Relaxed structures: In0.375Al0.1875Ga0.4375As/In0.6875Ga0.3125As0.5P0.5 on InP(001)

Each layer is strained to the substrate's lattice, and an alloy is one quasirandom cell.

A superlattice of the two layers (Al5As38Ga18In25P10), relaxed in r2SCAN:
96
Lattice="8.3226 0 0 0 8.3226 0 0 0 34.6583" pbc="T T T"
Al 8.307 4.232 0.74
Ga 4.173 4.195 0.765
Al 8.315 8.247 0.779
Ga 4.163 8.282 0.813
As 2.073 4.189 2.091
As 6.248 4.246 2.085
As 6.249 8.229 2.151
As 2.072 8.301 2.174
Ga 2.078 2.126 3.501
Ga 2.083 6.205 3.526
Ga 6.238 6.202 3.542
In 6.252 2.108 3.588
As 0.006 6.144 4.891
As 4.153 6.153 4.894
As 0.135 2.179 5.005
As 4.035 2.179 4.989
Al 0.037 4.199 6.397
Ga 4.115 4.201 6.394
In 0.048 8.286 6.405
In 4.114 8.295 6.406
As 6.24 4.166 7.7
As 2.075 4.276 7.83
As 6.242 0.01 7.889
As 2.082 8.221 8.021
In 2.079 2.133 9.379
In 6.24 2.139 9.374
Ga 2.084 6.201 9.382
In 6.245 6.198 9.369
As 4.058 6.217 10.843
As 0.111 6.218 10.851
As 4.158 2.101 10.955
As 8.321 2.1 10.962
Al 0.033 8.292 12.221
Ga 4.12 8.288 12.232
Al 0.036 4.189 12.256
Ga 4.116 4.193 12.265
As 6.242 4.272 13.527
As 6.242 8.216 13.521
As 2.075 0.007 13.651
As 2.074 4.155 13.673
In 6.235 2.09 14.976
Ga 2.08 6.244 15.015
Ga 6.242 6.237 14.98
Ga 2.086 2.08 15.062
As 4.172 6.224 16.341
As 8.312 6.236 16.353
As 0.067 2.092 16.464
As 4.094 2.101 16.478
In 4.181 8.273 17.946
In 0.02 4.201 18.011
In 4.145 4.216 18.027
In 8.306 8.289 17.971
P 2.076 4.191 19.497
As 2.096 8.303 19.477
As 6.252 4.263 19.614
As 6.229 8.226 19.572
In 2.105 2.118 20.958
In 2.062 6.216 21.017
In 6.22 2.062 21.067
Ga 6.269 6.267 21.063
P 8.245 6.323 22.41
As 0.045 1.986 22.54
As 4.239 6.227 22.501
As 4.117 2.096 22.627
Ga 0.055 8.222 23.843
In 0.003 4.238 23.885
Ga 4.156 4.204 23.947
Ga 4.105 8.279 23.893
As 6.255 8.303 25.148
P 6.153 4.176 25.226
P 2.069 8.188 25.209
P 2.167 4.278 25.284
In 2.065 2.058 26.612
Ga 2.099 6.246 26.643
In 6.266 2.105 26.663
In 6.22 6.216 26.711
P 0.12 6.221 28.005
P 0.011 2.099 28.122
P 4.038 6.242 28.054
As 4.16 2.078 28.186
In 0.007 8.283 29.507
In 0.055 4.199 29.572
In 4.108 4.251 29.644
In 4.159 8.23 29.622
P 2.057 4.174 31.127
As 2.047 8.321 31.11
As 6.267 4.294 31.153
As 6.281 8.185 31.15
In 2.071 2.119 32.61
In 6.254 2.074 32.571
In 2.018 6.216 32.621
Ga 6.307 6.243 32.665
As 4.236 6.248 34.043
P 8.243 6.244 34.09
As 4.174 2.07 34.156
As 8.311 2.075 34.187
